Relaxed surfaces of BiIn3S6 (P21/m)

Miller indices refer to the conventional cell with roughly a = 10.9 Å, b = 3.9 Å, c = 12.9 Å, beta = 112.8°. A slab's termination, or an adsorbate's site, needn't be the most stable one. Unless it was free, the lattice is the bulk crystal's, which may come from another functional.

A (101) slab (4 Bi, 12 In and 24 S atoms), relaxed in r2SCAN+rVV10 with the first 14 atoms held:
40
Lattice="3.8713 0 0 0 19.7655 0 0 0 26.6449" pbc="T T F"
S 2.903 16.94 11.574
S 0.968 7.059 11.727
S 0.968 10.439 11.757
S 0.968 14.008 11.845
S 0.968 0.174 11.869
S 2.903 3.687 11.947
Bi 2.903 12.443 13.256
Bi 0.968 16.176 13.389
S 0.968 5.166 14.698
S 2.903 8.679 14.776
S 2.903 14.611 14.8
S 2.903 1.794 14.918
S 2.903 18.18 14.888
S 0.968 11.679 15.071
Bi 2.903 3.872 7.335
S 0.968 2.634 8.516
S 0.968 16.164 8.613
S 2.903 9.4 8.744
S 2.903 19.706 8.848
S 2.903 5.745 8.929
S 2.903 12.76 8.867
In 0.968 11.093 9.306
In 0.968 18.355 9.806
In 2.903 15.03 9.863
In 0.968 4.85 10.622
In 2.903 1.395 10.988
In 2.903 8.659 11.138
In 0.968 0.194 15.507
In 0.968 7.458 15.657
In 2.903 4.003 16.023
In 2.903 10.263 16.839
In 0.968 13.588 16.782
In 2.903 17.525 17.338
S 0.968 3.108 17.716
S 0.968 8.913 17.797
S 0.968 15.858 17.778
S 0.968 19.218 17.901
S 2.903 12.455 18.032
S 2.903 6.219 18.129
Bi 0.968 4.981 19.31

A (201) slab (6 Bi, 18 In and 36 S atoms), relaxed in r2SCAN+rVV10 with the first 26 atoms held:
60
Lattice="3.8713 0 0 0 31.2645 0 0 0 27.8415" pbc="T T F"
S 0.968 16.093 11.052
S 2.903 19.525 11.805
Bi 0.968 27.148 11.889
In 2.903 14.796 12.054
In 2.903 8.29 12.219
S 0.968 6.654 12.312
In 0.968 18.091 12.588
S 0.968 22.411 12.674
S 0.968 9.964 12.992
S 2.903 25.341 12.972
S 2.903 28.826 13.747
S 0.968 13.449 13.767
S 2.903 16.378 14.065
In 2.903 20.699 14.151
S 2.903 0.872 14.427
In 0.968 30.5 14.52
In 0.968 23.994 14.685
Bi 2.903 11.641 14.85
S 0.968 4.223 14.862
S 0.968 19.265 14.934
S 2.903 7.655 15.615
Bi 0.968 15.279 15.699
S 2.903 22.697 15.687
In 2.903 27.684 16.029
S 0.968 26.048 16.122
S 0.968 10.542 16.483
Bi 2.903 4.455 7.133
S 0.968 28.022 7.302
S 0.968 3.05 8.082
S 2.903 0.235 8.201
In 2.903 26.823 8.495
In 0.968 30.053 8.889
S 2.903 6.131 8.976
S 0.968 25.333 9.699
S 2.903 9.419 9.933
S 2.903 28.422 10.397
In 0.968 5.004 10.452
In 2.903 1.274 10.591
S 2.903 12.746 10.601
In 0.968 11.028 10.703
Bi 2.903 23.475 11.192
S 0.968 31.143 11.299
S 2.903 3.535 11.422
In 2.903 2.868 15.967
In 0.968 6.3 16.26
S 2.903 13.434 16.786
S 0.968 29.304 16.768
S 0.968 1.609 17.405
S 2.903 16.874 17.48
In 2.903 8.861 17.942
S 2.903 20.184 18.204
S 2.903 4.575 18.395
In 0.968 12.113 18.532
In 0.968 18.662 18.493
S 0.968 7.312 18.612
Bi 0.968 3.144 19.335
S 2.903 10.74 19.547
In 2.903 15.86 19.79
S 0.968 14.116 19.961
S 0.968 17.383 20.655

A (201) slab (6 Bi, 18 In and 36 S atoms), relaxed in r2SCAN+rVV10 with the first 26 atoms held:
60
Lattice="3.8713 0 0 0 31.2645 0 0 0 27.8415" pbc="T T F"
S 0.968 16.093 11.052
S 2.903 19.525 11.805
Bi 0.968 27.148 11.889
In 2.903 14.796 12.054
In 2.903 8.29 12.219
S 0.968 6.654 12.312
In 0.968 18.091 12.588
S 0.968 22.411 12.674
S 0.968 9.964 12.992
S 2.903 25.341 12.972
S 2.903 28.826 13.747
S 0.968 13.449 13.767
S 2.903 16.378 14.065
In 2.903 20.699 14.151
S 2.903 0.872 14.427
In 0.968 30.5 14.52
In 0.968 23.994 14.685
Bi 2.903 11.641 14.85
S 0.968 4.223 14.862
S 0.968 19.265 14.934
S 2.903 7.655 15.615
Bi 0.968 15.279 15.699
S 2.903 22.697 15.687
In 2.903 27.684 16.029
S 0.968 26.048 16.122
S 0.968 10.542 16.483
Bi 2.903 4.466 7.142
S 0.968 28.07 7.268
S 0.968 3.052 8.083
S 2.903 0.236 8.262
In 2.903 26.827 8.418
In 0.968 30.034 8.931
S 2.903 6.121 9
S 0.968 25.315 9.758
S 2.903 9.42 9.932
S 2.903 28.397 10.366
In 0.968 4.983 10.47
S 2.903 12.743 10.604
In 2.903 1.242 10.659
In 0.968 11.026 10.701
Bi 2.903 23.512 11.143
S 2.903 3.522 11.44
S 0.968 31.113 11.36
In 2.903 2.864 15.965
In 0.968 6.297 16.259
S 2.903 13.435 16.79
S 0.968 29.305 16.769
S 0.968 1.61 17.405
S 2.903 16.865 17.498
In 2.903 8.854 17.945
S 2.903 20.16 18.227
S 2.903 4.577 18.396
In 0.968 12.105 18.532
In 0.968 18.643 18.518
S 0.968 7.31 18.613
Bi 0.968 3.145 19.335
S 2.903 10.736 19.549
In 2.903 15.842 19.809
S 0.968 14.103 19.971
S 0.968 17.365 20.68
